Relaxed point defects in Si18C20Al5N4P (Pm)

Each is one defect in a periodic cell, named by the atoms that it adds and removes. Nearby atoms may have rearranged, and its site needn't be the most stable one. Unless it was free, the lattice is the bulk crystal's, which may come from another functional.

C in place of one Al atom (Al19C81N16P4Si72, charge +1), loosely relaxed in r2SCAN:
192
Lattice="10.6781 -6.1667 0.0023 10.6781 6.1667 0.0023 -0.0074 0 15.1273" pbc="T T T"
Si 8.019 -4.623 0.004
Si 8.014 -1.554 0.008
Si 13.355 -1.568 0.004
Si 2.647 -1.512 0.008
Si 0.041 -0.002 0.003
Si 5.331 -0.001 0.007
Si 10.669 -0.001 0.005
Si 2.647 1.509 0.008
Si 8.013 1.551 0.007
Si 13.355 1.565 0.003
Si 8.018 4.62 0.004
C 8.078 -4.585 1.871
C 5.337 -3.066 1.893
C 10.699 -3.078 1.898
C 13.38 -1.674 1.873
C 8.041 -1.61 1.873
C 0.206 -0.001 1.948
C 5.261 -0.001 1.872
C 10.601 -0.001 1.87
C 15.923 -0.002 1.871
C 8.042 1.608 1.873
C 13.381 1.672 1.872
C 5.337 3.064 1.893
C 10.699 3.076 1.898
C 8.077 4.583 1.871
C 2.55 -1.362 1.956
C 2.55 1.359 1.956
Si 9.83 -4.624 2.475
Si 7.147 -3.087 2.472
Si 12.45 -3.14 2.488
Si 15.115 -1.555 2.469
Si 4.41 -1.504 2.475
Si 9.777 -1.54 2.466
C 1.781 -0.001 2.463
Al 7.123 -0.001 2.488
Al 12.467 -0.001 2.473
Al 17.794 -0.001 2.491
Si 4.41 1.502 2.475
Si 9.778 1.537 2.465
Si 15.115 1.552 2.468
Si 7.147 3.084 2.471
Si 12.45 3.138 2.488
Si 9.83 4.621 2.474
N 1.782 -0.002 4.081
N 9.789 -4.629 4.277
N 7.109 -3.088 4.294
N 12.45 -3.091 4.301
N 4.443 -1.548 4.277
N 9.79 -1.545 4.279
N 15.129 -1.547 4.281
N 4.443 1.545 4.277
N 9.791 1.542 4.279
N 15.129 1.544 4.28
N 7.109 3.086 4.293
N 12.45 3.088 4.3
N 9.788 4.626 4.277
N 7.127 -0.002 4.394
N 12.475 -0.002 4.381
N 17.802 -0.001 4.396
Al 11.57 -4.654 4.893
Al 8.894 -3.083 4.948
Al 3.55 -0.002 4.892
Al 8.894 3.08 4.949
Al 11.57 4.65 4.894
Al 14.235 -3.079 4.957
Al 6.229 -1.53 4.958
Al 11.568 -1.525 4.957
Al 16.905 -1.528 4.966
Al 8.903 -0.002 4.961
Al 14.246 -0.001 4.961
Al 19.573 -0.002 4.963
Al 6.229 1.527 4.957
Al 11.568 1.522 4.956
Al 16.905 1.525 4.966
Al 14.235 3.075 4.957
C 11.55 -4.692 6.934
C 8.868 -3.086 6.938
C 14.209 -3.083 6.943
C 3.615 -0.002 6.939
C 8.868 3.083 6.938
C 14.209 3.08 6.943
C 11.55 4.688 6.935
C 6.198 -1.498 6.976
C 11.541 -1.493 6.977
C 16.877 -1.495 6.985
C 8.971 -0.002 6.982
C 14.312 -0.002 6.981
C 19.649 -0.002 6.978
C 6.198 1.495 6.976
C 11.541 1.49 6.977
C 16.877 1.492 6.985
Si 8.016 -4.628 7.582
Si 10.642 -3.086 7.567
Si 15.977 -3.084 7.59
Si 2.678 -1.542 7.567
Si 8.016 -1.543 7.584
Si 13.356 -1.541 7.584
P 0.001 -0.002 7.551
P 5.335 -0.002 7.552
P 10.677 -0.002 7.572
P 16.017 -0.002 7.576
Si 2.678 1.538 7.566
Si 8.016 1.539 7.583
Si 13.356 1.538 7.584
Si 10.642 3.082 7.567
Si 15.977 3.08 7.59
Si 8.016 4.624 7.582
C 5.328 -0.002 9.401
C 10.674 -0.002 9.417
C 16.012 -0.002 9.417
C 10.675 6.164 9.399
C 10.668 -3.09 9.461
C 16.004 -3.085 9.477
C 8.002 -1.546 9.476
C 13.343 -1.545 9.473
C 2.663 1.539 9.458
C 8.002 1.542 9.475
C 13.343 1.541 9.473
C 18.682 1.54 9.474
C 10.668 3.085 9.461
C 16.003 3.081 9.477
C 8.004 4.622 9.472
C 13.341 4.623 9.461
Si 11.568 -4.618 10.078
Si 8.894 -3.089 10.104
Si 14.23 -3.087 10.103
Si 6.224 -1.553 10.089
Si 11.569 -1.556 10.089
Si 16.907 -1.553 10.091
Si 3.541 -0.002 10.082
Si 8.88 -0.002 10.095
Si 14.219 -0.002 10.095
Si 19.56 -0.002 10.092
Si 6.225 1.549 10.088
Si 16.907 1.549 10.091
Si 11.569 1.552 10.089
Si 8.894 3.085 10.103
Si 14.229 3.083 10.102
Si 11.567 4.614 10.079
C 11.558 -4.634 11.958
C 8.893 -3.088 11.984
C 14.227 -3.087 11.981
C 6.215 -1.536 11.974
C 11.559 -1.54 11.974
C 16.898 -1.537 11.969
C 3.56 -0.002 11.964
C 8.897 -0.002 11.975
C 14.237 -0.002 11.974
C 19.578 -0.002 11.976
C 6.215 1.532 11.973
C 11.559 1.536 11.974
C 16.897 1.533 11.969
C 8.894 3.084 11.984
C 14.227 3.084 11.981
C 11.557 4.63 11.959
Si 9.786 -4.631 12.611
Si 7.109 -3.087 12.603
Si 12.449 -3.092 12.603
Si 4.436 -1.544 12.612
Si 9.783 -1.545 12.611
Si 15.121 -1.545 12.606
Si 1.776 -0.002 12.582
Si 7.113 -0.002 12.617
Si 12.455 -0.002 12.618
Si 17.791 -0.002 12.613
Si 4.436 1.541 12.611
Si 9.782 1.541 12.61
Si 15.121 1.542 12.606
Si 7.109 3.083 12.602
Si 12.45 3.088 12.603
Si 9.786 4.628 12.612
C 9.794 -4.635 14.502
C 7.107 -3.088 14.482
C 12.447 -3.101 14.491
C 4.429 -1.542 14.503
C 9.783 -1.547 14.486
C 15.121 -1.548 14.481
C 1.775 -0.001 14.457
C 7.111 -0.002 14.505
C 12.458 -0.002 14.513
C 17.79 -0.002 14.501
C 4.429 1.54 14.502
C 9.783 1.543 14.485
C 15.121 1.544 14.481
C 7.107 3.084 14.481
C 12.447 3.098 14.491
C 9.794 4.631 14.502
Si 10.674 -3.082 15.123
Si 15.996 -0.002 15.128
Si 5.332 3.082 15.116
Si 10.674 3.079 15.123
Si 16.009 3.082 15.118

C in place of one P atom (Al20C81N16P3Si72, charge -1), loosely relaxed in r2SCAN:
192
Lattice="10.6781 -6.1667 0.0023 10.6781 6.1667 0.0023 -0.0074 0 15.1273" pbc="T T T"
Si 8.017 -4.617 0.003
Si 13.351 -4.616 0.004
Si 8.015 -1.554 0.004
Si 13.352 -1.556 0.007
Si 5.329 -0.001 0
Si 10.669 -0.001 0.002
Si 16.011 -0.001 0.005
Si 8.015 1.553 0.004
Si 13.352 1.555 0.007
Si 8.017 4.615 0.003
Si 13.351 4.615 0.005
C 8.042 -4.56 1.87
C 13.38 -4.561 1.871
C 5.366 -3.083 1.893
C 10.704 -3.085 1.892
C 8.041 -1.607 1.869
C 13.379 -1.612 1.877
C 5.258 0 1.866
C 10.597 0 1.867
C 15.941 -0.001 1.875
C 21.275 0 1.866
C 8.041 1.607 1.87
C 13.379 1.611 1.877
C 5.365 3.082 1.892
C 10.704 3.084 1.893
C 8.042 4.559 1.87
C 13.379 4.561 1.872
Si 9.78 -4.626 2.466
Si 7.141 -3.085 2.469
Si 12.475 -3.091 2.479
Si 4.438 -1.544 2.459
Si 9.779 -1.546 2.46
Si 15.118 -1.546 2.465
Al 1.778 0 2.491
Al 7.121 -0.001 2.483
Al 12.459 -0.001 2.487
Al 17.809 -0.001 2.501
Si 4.438 1.543 2.459
Si 9.779 1.545 2.46
Si 15.119 1.545 2.465
Si 7.141 3.084 2.469
Si 12.475 3.09 2.48
Si 9.78 4.626 2.466
N 9.791 -4.623 4.274
N 7.111 -3.083 4.295
N 12.442 -3.097 4.308
N 4.452 -1.544 4.274
N 9.789 -1.544 4.275
N 15.132 -1.547 4.282
N 4.452 1.543 4.274
N 9.789 1.544 4.275
N 15.132 1.546 4.282
N 7.111 3.082 4.295
N 12.442 3.095 4.309
N 9.792 4.622 4.274
N 1.792 -0.001 4.39
N 7.129 0 4.391
N 12.467 0 4.396
N 17.827 -0.001 4.413
Al 8.9 -3.089 4.949
Al 11.553 -4.665 5.012
Al 14.229 -3.089 4.953
Al 6.228 -1.528 4.958
Al 11.567 -1.534 4.962
Al 16.915 -1.527 4.966
Al 3.562 -0.001 4.959
Al 8.906 0 4.956
Al 14.245 -0.001 4.96
Al 19.614 -0.001 5.012
Al 6.228 1.527 4.958
Al 11.566 1.532 4.963
Al 16.915 1.525 4.966
Al 8.9 3.088 4.95
Al 14.229 3.088 4.953
Al 11.553 4.664 5.013
C 8.868 -3.081 6.938
C 14.191 -3.096 6.943
C 8.868 3.079 6.939
C 14.192 3.094 6.944
C 11.471 -4.798 7.035
C 6.199 -1.493 6.98
C 11.536 -1.51 6.98
C 16.892 -1.489 6.984
C 3.634 0 6.977
C 8.969 -0.001 6.978
C 14.312 -0.001 6.981
C 19.79 0 7.033
C 6.199 1.492 6.98
C 11.536 1.507 6.981
C 16.892 1.487 6.984
C 11.472 4.797 7.036
Si 8.068 -4.651 7.581
Si 10.637 -3.141 7.585
Si 15.974 -3.087 7.585
Si 2.631 -1.511 7.58
Si 8.018 -1.547 7.58
Si 13.35 -1.548 7.579
P 5.332 -0.001 7.569
P 10.676 -0.002 7.568
P 16.024 -0.001 7.57
C 21.348 0 7.595
Si 2.63 1.509 7.58
Si 8.019 1.544 7.581
Si 13.351 1.545 7.579
Si 10.637 3.139 7.585
Si 15.976 3.085 7.586
Si 8.067 4.65 7.581
C 10.671 6.164 9.279
C 5.333 -0.002 9.413
C 10.672 -0.001 9.412
C 16.013 -0.002 9.414
C 8.003 -4.621 9.472
C 10.662 -3.082 9.475
C 16.004 -3.085 9.474
C 2.668 -1.542 9.471
C 8.004 -1.544 9.472
C 13.342 -1.545 9.471
C 2.668 1.539 9.471
C 8.003 1.541 9.472
C 13.342 1.542 9.471
C 10.662 3.08 9.474
C 16.004 3.083 9.474
C 8.004 4.618 9.472
Si 11.552 -4.644 10.04
Si 19.588 -0.001 10.048
Si 11.553 4.641 10.042
Si 8.894 -3.087 10.099
Si 14.228 -3.09 10.097
Si 6.229 -1.552 10.084
Si 11.564 -1.556 10.082
Si 16.912 -1.553 10.083
Si 3.538 -0.001 10.089
Si 8.88 -0.001 10.09
Si 14.219 -0.001 10.089
Si 6.228 1.549 10.084
Si 11.564 1.555 10.082
Si 16.911 1.55 10.083
Si 8.894 3.085 10.1
Si 14.228 3.087 10.098
C 11.555 -4.64 11.942
C 11.554 4.638 11.944
C 8.889 -3.083 11.976
C 14.229 -3.084 11.975
C 6.219 -1.536 11.965
C 11.559 -1.535 11.963
C 16.897 -1.536 11.965
C 3.561 -0.001 11.97
C 8.899 -0.001 11.972
C 14.238 -0.001 11.97
C 19.585 -0.001 11.951
C 6.219 1.534 11.965
C 11.559 1.534 11.964
C 16.897 1.534 11.965
C 8.89 3.081 11.976
C 14.229 3.083 11.976
Si 9.785 -4.628 12.594
Si 7.111 -3.085 12.597
Si 12.445 -3.091 12.587
Si 4.442 -1.544 12.605
Si 9.784 -1.546 12.604
Si 15.121 -1.544 12.606
Si 1.771 -0.001 12.599
Si 7.115 -0.001 12.61
Si 12.454 -0.001 12.611
Si 17.801 -0.001 12.601
Si 4.442 1.542 12.604
Si 9.784 1.544 12.605
Si 15.122 1.543 12.606
Si 7.111 3.084 12.597
Si 12.445 3.09 12.588
Si 9.785 4.627 12.594
C 9.784 -4.624 14.473
C 7.108 -3.085 14.472
C 12.446 -3.087 14.466
C 4.444 -1.546 14.48
C 9.785 -1.545 14.48
C 15.123 -1.544 14.482
C 1.775 -0.001 14.49
C 7.114 -0.001 14.497
C 12.454 -0.001 14.5
C 17.795 -0.001 14.494
C 4.445 1.544 14.479
C 9.785 1.544 14.48
C 15.123 1.543 14.483
C 7.108 3.083 14.472
C 12.446 3.085 14.468
C 9.784 4.622 14.474
Si 5.338 -3.084 15.117
Si 10.677 -3.087 15.114
Si 21.34 -0.001 15.129
Si 5.338 3.083 15.116
Si 10.677 3.086 15.115

Al in place of one N atom (Al21C80N15P4Si72, charge +2), loosely relaxed in r2SCAN:
192
Lattice="10.6781 -6.1667 0.0023 10.6781 6.1667 0.0023 -0.0074 0 15.1273" pbc="T T T"
Si 16.017 -3.073 0.005
Si 8.002 -1.552 0.017
Si 18.638 -1.565 0.003
Si 13.342 -1.542 0.022
Si 5.337 0 0.027
Si 10.655 0 0.01
Si 15.985 0 0.013
Si 13.342 1.541 0.022
Si 8.002 1.552 0.017
Si 18.638 1.565 0.003
Si 16.017 3.073 0.005
Al 1.566 -0.003 1.386
C 21.09 0 1.746
C 7.988 -4.552 1.86
C 5.339 -3.077 1.902
C 10.684 -3.1 1.892
C 8.034 -1.61 1.883
C 13.359 -1.636 1.89
C 5.267 0 1.893
C 10.589 0 1.874
C 15.899 0 1.876
C 8.035 1.611 1.883
C 13.359 1.637 1.89
C 5.34 3.077 1.901
C 10.684 3.101 1.893
C 7.989 4.552 1.86
C 2.662 -1.53 1.974
C 2.662 1.53 1.972
Si 9.712 -4.61 2.445
Si 9.712 4.61 2.445
Si 7.123 -3.078 2.483
Si 12.439 -3.092 2.505
Si 4.487 -1.535 2.525
Si 9.772 -1.543 2.469
Si 15.1 -1.548 2.482
Al 7.14 0 2.511
Al 12.447 0 2.5
Al 17.762 0 2.488
Si 4.488 1.535 2.525
Si 9.772 1.543 2.469
Si 15.1 1.548 2.483
Si 7.123 3.078 2.483
Si 12.439 3.091 2.507
Al 2.279 0.003 3.503
N 9.728 -4.623 4.25
N 9.729 4.622 4.25
N 7.143 -3.106 4.301
N 12.45 -3.144 4.319
N 4.613 -1.63 4.322
N 9.813 -1.554 4.282
N 15.116 -1.544 4.29
N 15.116 1.544 4.29
N 4.616 1.631 4.321
N 9.813 1.553 4.282
N 7.144 3.106 4.301
N 12.448 3.144 4.321
N 7.179 0 4.419
N 12.469 0 4.406
N 17.777 0 4.393
Al 11.456 -4.666 4.975
Al 8.902 -3.081 4.955
Al 14.259 -3.093 4.979
Al 6.342 -1.56 5.003
Al 11.581 -1.537 4.979
Al 16.898 -1.53 4.968
Al 8.953 -0.001 4.974
Al 14.245 0 4.975
Al 19.542 0 4.956
Al 11.58 1.535 4.98
Al 16.898 1.529 4.968
Al 6.343 1.56 5.003
Al 8.903 3.08 4.955
Al 14.258 3.093 4.98
Al 11.458 4.666 4.973
Al 3.944 0.001 5.081
C 8.886 -3.086 6.947
C 8.886 3.085 6.947
C 11.555 -4.692 6.981
C 14.221 -3.088 6.961
C 6.227 -1.492 7.014
C 11.555 -1.497 6.995
C 16.883 -1.496 6.99
C 3.686 -0.001 7.038
C 8.995 -0.001 6.993
C 14.318 0 6.994
C 19.656 -0.001 6.981
C 6.227 1.491 7.014
C 11.555 1.496 6.995
C 16.883 1.495 6.99
C 14.221 3.087 6.961
C 11.555 4.692 6.979
Si 8.02 -4.626 7.584
Si 10.652 -3.083 7.592
Si 15.991 -3.085 7.604
Si 2.698 -1.537 7.588
Si 8.041 -1.541 7.6
Si 13.369 -1.543 7.598
P 0.001 -0.001 7.581
P 5.38 -0.001 7.624
P 10.695 -0.001 7.585
P 16.024 -0.001 7.582
Si 2.699 1.536 7.588
Si 8.041 1.539 7.6
Si 13.369 1.542 7.598
Si 10.653 3.082 7.592
Si 15.991 3.084 7.604
Si 8.02 4.624 7.584
C 10.683 -0.001 9.427
C 16.016 -0.001 9.424
C 10.672 6.165 9.421
C 8.004 -4.622 9.472
C 5.331 -3.08 9.488
C 10.673 -3.089 9.481
C 2.668 -1.541 9.479
C 8.013 -1.541 9.483
C 13.349 -1.545 9.486
C 5.352 -0.001 9.452
C 2.668 1.539 9.479
C 8.013 1.539 9.483
C 13.349 1.543 9.486
C 5.332 3.078 9.488
C 10.673 3.087 9.481
C 8.004 4.62 9.472
Si 11.572 -4.619 10.091
Si 8.892 -3.081 10.099
Si 14.235 -3.085 10.111
Si 6.239 -1.553 10.105
Si 11.574 -1.553 10.096
Si 16.907 -1.552 10.096
Si 3.545 -0.001 10.102
Si 8.888 -0.001 10.104
Si 14.224 -0.001 10.103
Si 19.552 -0.001 10.089
Si 6.239 1.551 10.105
Si 11.574 1.551 10.096
Si 16.907 1.551 10.096
Si 8.892 3.08 10.099
Si 14.235 3.083 10.111
Si 11.572 4.617 10.092
C 11.547 -4.632 11.981
C 8.876 -3.072 11.967
C 14.224 -3.087 11.99
C 6.214 -1.533 11.98
C 11.553 -1.536 11.979
C 16.89 -1.538 11.975
C 3.545 -0.001 11.996
C 8.893 -0.001 11.983
C 14.233 -0.001 11.984
C 19.563 -0.001 11.967
C 6.214 1.532 11.98
C 11.553 1.535 11.979
C 16.89 1.537 11.975
C 8.876 3.071 11.967
C 14.224 3.085 11.99
C 11.547 4.631 11.981
Si 9.752 -4.607 12.572
Si 7.098 -3.081 12.602
Si 12.444 -3.079 12.597
Si 4.442 -1.546 12.605
Si 9.773 -1.542 12.611
Si 15.115 -1.542 12.615
Si 1.757 0 12.603
Si 7.111 0 12.624
Si 12.45 -0.001 12.623
Si 17.777 0 12.613
Si 4.442 1.545 12.606
Si 9.773 1.541 12.61
Si 15.115 1.542 12.615
Si 7.098 3.08 12.602
Si 12.443 3.078 12.596
Si 9.752 4.606 12.572
C 9.722 -4.581 14.434
C 9.722 4.58 14.434
C 7.085 -3.072 14.476
C 12.433 -3.077 14.487
C 4.447 -1.543 14.496
C 9.771 -1.544 14.487
C 15.106 -1.547 14.493
C 1.732 -0.001 14.547
C 7.104 0 14.512
C 12.441 -0.001 14.515
C 17.768 0 14.5
C 4.447 1.543 14.496
C 9.771 1.543 14.487
C 15.106 1.547 14.493
C 7.085 3.072 14.476
C 12.433 3.075 14.487
Si 21.09 0 15.013
Si 13.386 -4.54 15.096
Si 10.651 -3.078 15.118
Si 10.65 3.077 15.118
Si 13.386 4.54 15.09

Al in place of one N atom (Al21C80N15P4Si72, charge +4), loosely relaxed in r2SCAN:
192
Lattice="10.6781 -6.1667 0.0023 10.6781 6.1667 0.0023 -0.0074 0 15.1273" pbc="T T T"
Si 7.981 -4.607 0.009
Si 8.013 -1.552 0.012
Si 13.358 -1.529 0.012
Si 5.351 -0.001 0.004
Si 10.664 0 0.009
Si 16.004 0 0.014
Si 13.359 1.527 0.013
Si 8.012 1.551 0.013
Si 7.98 4.606 0.01
Al 1.728 -0.013 1.209
C 8.04 -4.566 1.877
C 5.356 -3.082 1.901
C 10.699 -3.084 1.897
C 8.039 -1.61 1.88
C 13.379 -1.627 1.88
C 5.259 0 1.87
C 10.597 0 1.876
C 15.927 0 1.882
C 21.3 0.002 1.909
C 2.665 1.54 1.945
C 8.04 1.61 1.88
C 13.38 1.627 1.881
C 5.355 3.082 1.902
C 10.7 3.086 1.898
C 8.04 4.566 1.878
C 13.348 4.621 1.948
Si 9.763 -4.592 2.47
Si 7.141 -3.082 2.477
Si 12.45 -3.065 2.487
Si 4.479 -1.54 2.471
Si 9.772 -1.534 2.469
Si 15.116 -1.541 2.48
Al 7.134 0 2.493
Al 12.457 0 2.491
Al 17.788 0 2.503
Si 4.478 1.538 2.47
Si 9.772 1.534 2.469
Si 15.116 1.541 2.48
Si 7.141 3.082 2.478
Si 12.451 3.066 2.49
Si 9.764 4.594 2.472
Al 1.947 0.033 3.338
N 9.781 -4.626 4.285
N 7.106 -3.092 4.301
N 12.449 -3.089 4.311
N 4.456 -1.548 4.291
N 9.792 -1.546 4.284
N 15.126 -1.548 4.289
N 4.452 1.544 4.289
N 9.792 1.547 4.285
N 15.127 1.546 4.289
N 7.106 3.091 4.302
N 12.45 3.088 4.312
N 9.784 4.627 4.286
N 7.129 0 4.402
N 12.476 0 4.396
N 17.803 -0.001 4.406
Al 8.872 -3.06 4.967
Al 14.242 -3.066 4.982
Al 6.275 -1.542 4.986
Al 11.559 -1.495 4.981
Al 16.901 -1.522 4.981
Al 8.909 0 4.973
Al 14.248 0 4.977
Al 19.56 -0.001 4.988
Al 6.274 1.541 4.985
Al 11.56 1.496 4.981
Al 16.901 1.52 4.981
Al 8.873 3.061 4.967
Al 14.242 3.064 4.981
Al 11.445 -4.453 5.097
Al 3.847 -0.003 5.135
Al 11.453 4.462 5.087
C 11.546 -4.683 7.026
C 8.872 -3.085 6.951
C 14.208 -3.086 6.958
C 6.199 -1.493 6.997
C 11.54 -1.494 6.993
C 16.877 -1.495 6.995
C 8.974 0 6.988
C 14.312 -0.001 6.991
C 19.653 0 6.996
C 6.199 1.492 6.997
C 11.54 1.493 6.993
C 16.877 1.494 6.995
C 8.872 3.085 6.95
C 14.208 3.085 6.958
C 11.547 4.684 7.02
C 3.636 -0.001 7.051
Si 8.011 -4.625 7.598
Si 10.63 -3.063 7.617
Si 15.981 -3.08 7.608
Si 8.021 -1.539 7.597
Si 13.358 -1.537 7.6
P 5.365 -0.001 7.617
P 10.675 0 7.587
P 16.017 -0.001 7.588
P 21.342 -0.001 7.61
Si 8.022 1.538 7.597
Si 13.359 1.535 7.6
Si 2.687 1.554 7.621
Si 10.63 3.062 7.615
Si 15.981 3.078 7.607
Si 8.011 4.624 7.598
Si 13.365 4.611 7.622
C 5.342 -0.001 9.438
C 10.672 -0.001 9.423
C 16.012 -0.001 9.426
C 10.671 6.165 9.432
C 8.003 -4.624 9.482
C 13.343 -4.624 9.496
C 10.665 -3.083 9.49
C 16.006 -3.085 9.489
C 8.005 -1.543 9.48
C 13.343 -1.543 9.485
C 8.005 1.541 9.48
C 13.343 1.541 9.484
C 10.665 3.081 9.489
C 16.006 3.083 9.489
C 8.003 4.622 9.482
C 13.343 4.622 9.495
Si 11.566 -4.612 10.096
Si 8.886 -3.082 10.109
Si 14.234 -3.077 10.114
Si 6.235 -1.557 10.099
Si 11.569 -1.546 10.096
Si 16.905 -1.549 10.101
Si 3.546 -0.001 10.1
Si 8.88 -0.001 10.102
Si 14.222 -0.001 10.104
Si 19.549 -0.001 10.102
Si 11.569 1.545 10.095
Si 16.905 1.548 10.101
Si 6.234 1.555 10.1
Si 8.886 3.081 10.109
Si 14.234 3.076 10.113
Si 11.566 4.611 10.095
C 11.554 -4.629 11.979
C 8.885 -3.078 11.981
C 14.229 -3.082 11.989
C 6.224 -1.536 11.975
C 11.554 -1.531 11.974
C 16.896 -1.536 11.98
C 3.562 -0.001 11.984
C 8.897 -0.001 11.981
C 14.236 -0.001 11.984
C 19.572 -0.001 11.981
C 6.223 1.534 11.976
C 11.554 1.529 11.973
C 16.896 1.535 11.98
C 8.884 3.076 11.981
C 14.229 3.08 11.989
C 11.553 4.627 11.979
Si 9.765 -4.613 12.583
Si 7.107 -3.086 12.603
Si 12.446 -3.069 12.581
Si 4.455 -1.552 12.586
Si 9.778 -1.54 12.609
Si 15.122 -1.538 12.613
Si 1.773 -0.001 12.557
Si 7.118 -0.001 12.616
Si 12.455 -0.001 12.617
Si 17.785 -0.001 12.619
Si 9.778 1.539 12.609
Si 15.123 1.537 12.613
Si 4.455 1.551 12.588
Si 7.106 3.085 12.604
Si 12.446 3.067 12.58
Si 9.765 4.612 12.584
C 9.75 -4.596 14.47
C 7.105 -3.08 14.481
C 12.437 -3.055 14.472
C 4.475 -1.555 14.477
C 9.78 -1.542 14.487
C 15.12 -1.543 14.493
C 1.77 -0.001 14.471
C 7.115 0 14.507
C 12.448 -0.001 14.51
C 17.786 -0.001 14.511
C 9.779 1.541 14.488
C 15.12 1.541 14.493
C 4.472 1.553 14.48
C 7.105 3.079 14.482
C 12.436 3.051 14.471
C 9.75 4.595 14.47
Si 13.416 -4.49 15.029
Si 21.161 0.001 15.018
Si 13.421 4.483 15.025
Si 10.662 -3.066 15.12
Si 16.03 -3.063 15.124
Si 10.662 3.065 15.121
Si 16.031 3.062 15.124
